Relaxed structures: R-3m TlSbTe2(0001) on Fm-3m MgSe(100)

6 cells of TlSbTe2(0001) on 7 of MgSe(100), with [1-210] along [01-3]; the film is strained by +4.9% and −3.5% in the plane and −0.6% along its normal. The learned potential PET-MAD placed the film on the substrate, for up to three pairs of terminations. DFT then relaxed up to 6 Å on each side of the interface, with the rest of the substrate held and the rest of the film rigid, and the same atoms of each slab alone.

The interface (49 Mg, 18 Sb, 49 Se, 36 Te and 18 Tl atoms), relaxed in r2SCAN+rVV10:
170
Lattice="3.8544 7.7089 0 -11.5633 3.8544 0 0 0 56" pbc="T T F"
Se -1.921 1.92 7.058
Se -9.63 5.774 7.058
Se -5.775 5.774 7.058
Se -1.921 5.774 7.058
Se 1.934 5.774 7.058
Se -5.775 9.629 7.058
Se -1.921 9.629 7.058
Mg -7.703 3.851 7.271
Mg -3.849 3.851 7.271
Mg 0.005 3.851 7.271
Mg -7.703 7.705 7.271
Mg -3.849 7.705 7.271
Mg 0.005 7.705 7.271
Mg -7.703 11.559 7.271
Mg -5.781 1.928 9.795
Mg -1.926 1.928 9.795
Mg -9.635 5.783 9.795
Mg -5.781 5.783 9.795
Mg -1.926 5.783 9.795
Mg 1.928 5.783 9.795
Mg -5.781 9.637 9.795
Se -7.71 3.852 9.901
Se -3.856 3.852 9.901
Se -0.002 3.852 9.901
Se -7.71 7.706 9.901
Se -3.856 7.706 9.901
Se -0.002 7.706 9.901
Se 3.853 7.706 9.901
Mg 0 0 12.589
Se -5.782 1.927 12.589
Se -1.927 1.927 12.589
Mg -7.709 3.854 12.589
Mg -3.854 3.854 12.589
Mg 0 3.854 12.589
Se -9.636 5.782 12.589
Se -5.782 5.782 12.589
Se -1.927 5.782 12.589
Se 1.927 5.782 12.589
Mg -7.709 7.709 12.589
Mg -3.854 7.709 12.589
Mg 0 7.709 12.589
Se -5.782 9.636 12.589
Se 0 0 15.315
Mg -5.782 1.927 15.315
Mg -1.927 1.927 15.315
Se -7.709 3.854 15.315
Se -3.854 3.854 15.315
Se 0 3.854 15.315
Mg -9.636 5.782 15.315
Mg -5.782 5.782 15.315
Mg -1.927 5.782 15.315
Mg 1.927 5.782 15.315
Se -7.709 7.709 15.315
Se -3.854 7.709 15.315
Se 0 7.709 15.315
Mg -5.782 9.636 15.315
Mg 0 0 18.04
Se -5.782 1.927 18.04
Se -1.927 1.927 18.04
Mg -7.709 3.854 18.04
Mg -3.854 3.854 18.04
Mg 0 3.854 18.04
Se -9.636 5.782 18.04
Se -5.782 5.782 18.04
Se -1.927 5.782 18.04
Se 1.927 5.782 18.04
Mg -7.709 7.709 18.04
Mg -3.854 7.709 18.04
Mg 0 7.709 18.04
Se -5.782 9.636 18.04
Se -0.001 0.005 20.744
Se -7.707 3.853 20.739
Se -3.854 3.855 20.734
Se 0.002 3.853 20.743
Se -7.705 7.718 20.744
Se -3.855 7.712 20.731
Mg -5.777 1.926 20.844
Mg -1.929 1.928 20.832
Mg -9.628 5.787 20.827
Mg -5.784 5.786 20.844
Mg -1.927 5.782 20.812
Se 0.001 7.708 20.75
Mg -5.781 9.64 20.818
Mg 1.926 5.784 20.859
Mg -7.683 3.859 23.372
Mg -3.883 3.851 23.362
Mg 0.022 3.862 23.377
Mg -7.707 7.715 23.387
Mg -3.844 7.713 23.356
Mg 0.001 7.712 23.397
Mg 3.84 7.709 23.376
Se -1.943 5.786 23.533
Se -5.768 1.936 23.588
Se -1.935 1.923 23.576
Se -9.61 5.803 23.554
Se -5.789 5.777 23.581
Se 1.923 5.785 23.61
Se -5.776 9.639 23.551
Tl -10.574 3.94 26.373
Tl -1.256 3.968 26.384
Tl -4.061 7.812 26.362
Te -3.631 2.658 27.993
Te -8.175 2.751 28.077
Te -6.297 6.502 28.074
Te 2.638 6.453 28.139
Te -1.687 6.589 28.141
Te 0.97 2.66 28.217
Sb -1.419 1.383 29.687
Sb -3.955 5.211 29.67
Sb -6.572 9.068 29.668
Sb -8.546 5.248 30.03
Sb 0.461 5.267 30
Sb -2.099 9.118 29.973
Te -4.232 7.809 31.499
Te 0.235 7.844 31.547
Te -10.689 3.942 31.56
Te -1.723 3.947 31.551
Te -6.119 3.957 31.571
Te -8.725 7.839 31.585
Tl -3.973 2.681 33.714
Tl 0.524 2.681 33.714
Tl -6.542 6.536 33.714
Tl -2.045 6.536 33.714
Tl 2.451 6.536 33.714
Tl -4.615 10.39 33.714
Te -1.582 1.396 35.863
Te -8.648 5.25 35.863
Te -4.151 5.25 35.863
Te 0.345 5.25 35.863
Te -6.721 9.104 35.863
Te -2.224 9.104 35.863
Sb -10.827 3.967 37.568
Sb -6.33 3.967 37.568
Sb -1.834 3.967 37.568
Sb -8.9 7.821 37.568
Sb -4.403 7.821 37.568
Sb 0.094 7.821 37.568
Te -4.011 2.682 39.269
Te 0.485 2.682 39.269
Te -6.581 6.536 39.269
Te -2.084 6.536 39.269
Te 2.413 6.536 39.269
Te -4.654 10.39 39.269
Tl -1.617 1.397 41.425
Tl -8.684 5.251 41.425
Tl -4.187 5.251 41.425
Tl 0.31 5.251 41.425
Tl -6.756 9.105 41.425
Tl -2.259 9.105 41.425
Te -10.79 3.965 43.574
Te -6.293 3.965 43.574
Te -1.796 3.965 43.574
Te -8.862 7.82 43.574
Te -4.366 7.82 43.574
Te 0.131 7.82 43.574
Sb -3.941 2.696 45.149
Sb -6.511 6.55 45.149
Sb 2.483 6.55 45.149
Sb 0.515 2.699 45.467
Sb -2.054 6.553 45.467
Sb -4.624 10.407 45.467
Te -1.745 1.365 47.002
Te -4.314 5.22 47.002
Te -6.884 9.074 47.002
Te -8.795 5.273 47.067
Te 0.199 5.273 47.067
Te -2.371 9.127 47.067
Tl -11.03 3.944 48.934
Tl -2.036 3.944 48.934
Tl -4.606 7.798 48.934

The strained slab of R-3m TlSbTe2(0001) alone (18 Sb, 36 Te and 18 Tl atoms), relaxed in r2SCAN+rVV10:
72
Lattice="3.8544 7.7089 0 -11.5633 3.8544 0 0 0 35.84" pbc="T T F"
Tl -10.423 3.996 6.541
Tl -1.43 3.996 6.538
Tl -4.001 7.85 6.535
Te -3.666 2.642 8.392
Te -6.237 6.498 8.389
Te 2.758 6.502 8.394
Te 0.836 2.718 8.474
Te -1.732 6.572 8.47
Te -4.3 10.425 8.469
Sb -1.43 1.391 9.992
Sb -4.002 5.249 9.992
Sb -6.568 9.104 9.996
Sb -8.523 5.238 10.331
Sb 0.465 5.241 10.337
Sb -2.098 9.093 10.333
Te -10.659 3.946 11.879
Te -1.664 3.947 11.881
Te -6.185 3.981 11.905
Te -8.757 7.835 11.905
Te -4.235 7.799 11.88
Te 0.238 7.836 11.907
Tl -3.978 2.679 14.085
Tl 0.519 2.679 14.085
Tl -6.547 6.533 14.085
Tl -2.05 6.533 14.085
Tl 2.446 6.533 14.085
Tl -4.62 10.388 14.085
Te -1.587 1.393 16.234
Te -8.653 5.247 16.234
Te -4.157 5.247 16.234
Te 0.34 5.247 16.234
Te -6.726 9.102 16.234
Te -2.229 9.102 16.234
Sb -10.832 3.964 17.939
Sb -6.335 3.964 17.939
Sb -1.839 3.964 17.939
Sb -8.905 7.819 17.939
Sb -4.408 7.819 17.939
Sb 0.089 7.819 17.939
Te -4.016 2.679 19.64
Te 0.48 2.679 19.64
Te -6.586 6.533 19.64
Te -2.089 6.533 19.64
Te 2.408 6.533 19.64
Te -4.659 10.388 19.64
Tl -1.622 1.394 21.796
Tl -8.689 5.248 21.796
Tl -4.192 5.248 21.796
Tl 0.305 5.248 21.796
Tl -6.761 9.103 21.796
Tl -2.265 9.103 21.796
Te -10.795 3.963 23.945
Te -6.298 3.963 23.945
Te -1.801 3.963 23.945
Te -8.867 7.817 23.945
Te -4.371 7.817 23.945
Te 0.126 7.817 23.945
Sb -3.946 2.693 25.52
Sb -6.516 6.548 25.52
Sb 2.478 6.548 25.52
Sb 0.51 2.696 25.838
Sb -2.059 6.55 25.838
Sb -4.629 10.405 25.838
Te -1.75 1.363 27.373
Te -4.319 5.217 27.373
Te -8.8 5.27 27.438
Te 0.194 5.27 27.438
Te -6.889 9.072 27.373
Te -2.376 9.124 27.438
Tl -11.035 3.941 29.305
Tl -2.041 3.941 29.305
Tl -4.611 7.796 29.305
